Relaxed crystal structures

VMo2O8 (C2/m), relaxed in r2SCAN+rVV10:
{"group": "C2/m", "cell": {"a": 9.056, "b": 5.787, "c": 5.427, "beta": 85.16}, "sites": [["V", "2a", 0, 0, 0], ["Mo", "4i", 0.3499, 0, 0.696], ["O", "4i", 0.15, 0, 0.7396], ["O", "4i", 0.3856, 0, 0.3771], ["O", "8j", 0.1048, 0.2341, 0.1612]]}

VW2O8 (C2/m), relaxed in r2SCAN+rVV10:
{"group": "C2/m", "cell": {"a": 9.766, "b": 5.491, "c": 5.782, "beta": 91.11}, "sites": [["V", "2a", 0, 0, 0], ["W", "4i", 0.3349, 0, 0.7112], ["O", "4i", 0.1761, 0, 0.8588], ["O", "4i", 0.3088, 0, 0.4149], ["O", "8j", 0.063, 0.2396, 0.2099]]}

Cr2NbO8 (C2/m), relaxed in r2SCAN+rVV10:
{"group": "C2/m", "cell": {"a": 9.595, "b": 5.54, "c": 5.621, "beta": 90.12}, "sites": [["Nb", "2a", 0, 0, 0], ["Cr", "4i", 0.337, 0, 0.6981], ["O", "4i", 0.1783, 0, 0.8269], ["O", "4i", 0.3232, 0, 0.4198], ["O", "8j", 0.0751, 0.2527, 0.2111]]}

Cr2ZrO8 (P-3m1), relaxed in r2SCAN+rVV10:
{"group": "P-3m1", "cell": {"a": 5.708, "c": 5.334}, "sites": [["Zr", "1a", 0, 0, 0], ["Cr", "2d", "1/3", "2/3", 0.3173], ["O", "2d", "1/3", "2/3", 0.6112], ["O", "6i", 0.1739, 0.8261, 0.2183]]}

Cr2VO8 (C2/m), relaxed in r2SCAN+rVV10:
{"group": "C2/m", "cell": {"a": 9.113, "b": 5.358, "c": 5.718, "beta": 90.28}, "sites": [["V", "2a", 0, 0, 0], ["Cr", "4i", 0.3448, 0, 0.7194], ["O", "4i", 0.193, 0, 0.8789], ["O", "4i", 0.3094, 0, 0.4508], ["O", "8j", 0.0564, 0.245, 0.2144]]}

ZrW2O8 (P-3m1), relaxed in r2SCAN+rVV10:
{"group": "P-3m1", "cell": {"a": 5.955, "c": 5.415}, "sites": [["Zr", "1a", 0, 0, 0], ["W", "2d", "1/3", "2/3", 0.3133], ["O", "2d", "1/3", "2/3", 0.6311], ["O", "6i", 0.1675, 0.8325, 0.2133]]}

Cr2ZrO8 (P-3m1), relaxed in r2SCAN:
{"group": "P-3m1", "cell": {"a": 5.679, "c": 5.946}, "sites": [["Zr", "1a", 0, 0, 0], ["Cr", "2d", "1/3", "2/3", 0.291], ["O", "2d", "1/3", "2/3", 0.5546], ["O", "6i", 0.1737, 0.8263, 0.1987]]}

NbW2O8 (P21/m), relaxed in r2SCAN+rVV10:
{"group": "P2_1/m", "cell": {"a": 5.935, "b": 5.947, "c": 9.301, "beta": 97.07}, "sites": [["Nb", "2e", 0.0009, 0.25, 0.2459], ["W", "2e", 0.3009, 0.25, 0.6179], ["W", "2e", 0.691, 0.25, 0.8793], ["O", "2e", 0.236, 0.25, 0.4244], ["O", "2e", 0.3901, 0.25, 0.8625], ["O", "2e", 0.6036, 0.25, 0.6416], ["O", "2e", 0.7686, 0.25, 0.0746], ["O", "4f", 0.1663, 0.5118, 0.6581], ["O", "4f", 0.1728, 0.0146, 0.1575]]}
